Relaxed crystal structures

ZnRe3N6 (P63/mcm), relaxed in r2SCAN:
{"group": "P6_3/mcm", "cell": {"a": 4.87, "c": 10.891}, "sites": [["Re", "6g", 0.6615, 0, 0.25], ["Zn", "2b", 0, 0, 0], ["N", "12k", 0.3253, 0, 0.1374]]}

ZnRe3N6 (P63/mcm), relaxed in PBEsol:
{"group": "P6_3/mcm", "cell": {"a": 4.855, "c": 10.85}, "sites": [["Re", "6g", 0.6616, 0, 0.25], ["Zn", "2b", 0, 0, 0], ["N", "12k", 0.3253, 0, 0.137]]}

BeRe3N6 (Cmc21), relaxed in r2SCAN:
{"group": "Cmc2_1", "cell": {"a": 8.432, "b": 4.862, "c": 10.158}, "sites": [["Re", "4a", 0, 0.0026, 0.25], ["Re", "8b", 0.3297, 0.0002, 0.2495], ["N", "4a", 0, 0.3485, 0.37], ["N", "8b", 0.3412, 0.3261, 0.3754], ["N", "4a", 0, 0.3382, 0.1284], ["N", "8b", 0.335, 0.333, 0.1336], ["Be", "4a", 0, 0.6682, 0.4661]]}

LiRe3N6 (P63/mcm), relaxed in r2SCAN:
{"group": "P6_3/mcm", "cell": {"a": 4.896, "c": 10.709}, "sites": [["Re", "6g", 0.6638, 0, 0.25], ["Li", "2b", 0, 0, 0], ["N", "12k", 0.3305, 0, 0.1376]]}

AuReN2 (P63/mmc), relaxed in PBEsol:
{"group": "P6_3/mmc", "cell": {"a": 2.851, "c": 13.127}, "sites": [["Re", "2c", "1/3", "2/3", 0.25], ["Au", "2a", 0, 0, 0], ["N", "4e", 0, 0, 0.1573]]}

AuMoN2 (P63/mmc), relaxed in PBEsol:
{"group": "P6_3/mmc", "cell": {"a": 2.909, "c": 12.857}, "sites": [["Mo", "2c", "1/3", "2/3", 0.25], ["Au", "2a", 0, 0, 0], ["N", "4e", 0, 0, 0.1576]]}

AuReN2 (R-3m), relaxed in r2SCAN:
{"group": "R-3m", "cell": {"a": 2.893, "c": 19.641}, "sites": [["Au", "3a", 0, 0, 0], ["Re", "3b", 0, 0, 0.5], ["N", "6c", 0, 0, 0.1052]]}
